Relaxed structures: Fm-3m Au(110) on R-3m KSmS2(10-14)

3 cells of Au(110) on 1 of KSmS2(10-14), with [001] along [1-210]; the film is strained by +0.1% and −0.3% in the plane and +0.3% along its normal. The learned potential PET-MAD placed the film on the substrate, for up to three pairs of terminations. DFT then relaxed up to 6 Å on each side of the interface, with the rest of the substrate held and the rest of the film rigid, and the same atoms of each slab alone.

The interface (Au24K7S14Sm7), relaxed in r2SCAN+rVV10:
52
Lattice="4.1143 0 0 0 8.6984 0 0 0 44.8" pbc="T T F"
K 0.004 5.795 7.283
S 2.059 8.332 7.26
Sm 0 1.358 7.632
S 2.057 3.274 7.607
S 4.114 1.486 10.265
Sm 2.057 3.388 10.348
K 2.057 7.685 10.338
S 4.113 5.24 10.529
S 2.057 3.343 13.111
K 0 0.914 13.277
Sm 0 5.263 13.277
S 2.057 7.184 13.442
S 0 5.289 16.096
K 2.057 2.86 16.261
Sm 2.057 7.209 16.261
S 0 0.431 16.427
S 2.057 7.235 19.08
Sm 0 0.457 19.246
K 0 4.806 19.246
S 2.057 2.377 19.412
S 0.008 0.439 22.045
Sm 2.067 2.364 22.209
K 2.066 6.695 22.162
S 0.011 4.256 22.442
S 2.078 2.316 24.993
S 2.08 6.138 25.137
K 0.026 8.599 25.214
Sm 0.025 4.256 25.279
Au 2.098 2.555 27.453
Au 2.096 5.591 27.509
Au 2.095 8.414 27.762
Au 0.039 4.056 28.712
Au 0.04 1.187 28.865
Au 0.04 6.951 28.922
Au 2.1 2.603 30.288
Au 2.1 5.455 30.305
Au 2.103 8.385 30.502
Au 0.048 1.166 31.814
Au 0.047 4.018 31.778
Au 0.048 6.881 31.828
Au 2.105 2.568 33.258
Au 2.105 5.468 33.258
Au 2.105 8.367 33.258
Au 0.046 1.119 34.675
Au 0.046 4.019 34.675
Au 0.046 6.918 34.675
Au 2.105 2.566 36.26
Au 2.105 5.465 36.26
Au 2.105 8.364 36.26
Au 0.05 1.115 37.521
Au 0.05 4.014 37.521
Au 0.05 6.914 37.521

The strained slab of Fm-3m Au(110) alone (Au24), relaxed in r2SCAN+rVV10:
24
Lattice="4.1143 0 0 0 8.6984 0 0 0 23.04" pbc="T T F"
Au 2.126 2.551 6.544
Au 2.126 5.451 6.544
Au 2.126 8.35 6.544
Au 0.068 1.101 7.802
Au 0.068 4.001 7.802
Au 0.068 6.9 7.802
Au 2.125 2.551 9.357
Au 2.125 5.45 9.357
Au 2.125 8.35 9.357
Au 0.067 1.101 10.768
Au 0.067 4.001 10.768
Au 0.067 6.9 10.768
Au 2.124 2.551 12.265
Au 2.124 5.45 12.265
Au 2.124 8.35 12.265
Au 0.065 1.101 13.682
Au 0.065 4.001 13.682
Au 0.065 6.9 13.682
Au 2.123 2.548 15.267
Au 2.123 5.447 15.267
Au 2.123 8.347 15.267
Au 0.069 1.097 16.528
Au 0.069 3.997 16.528
Au 0.069 6.896 16.528
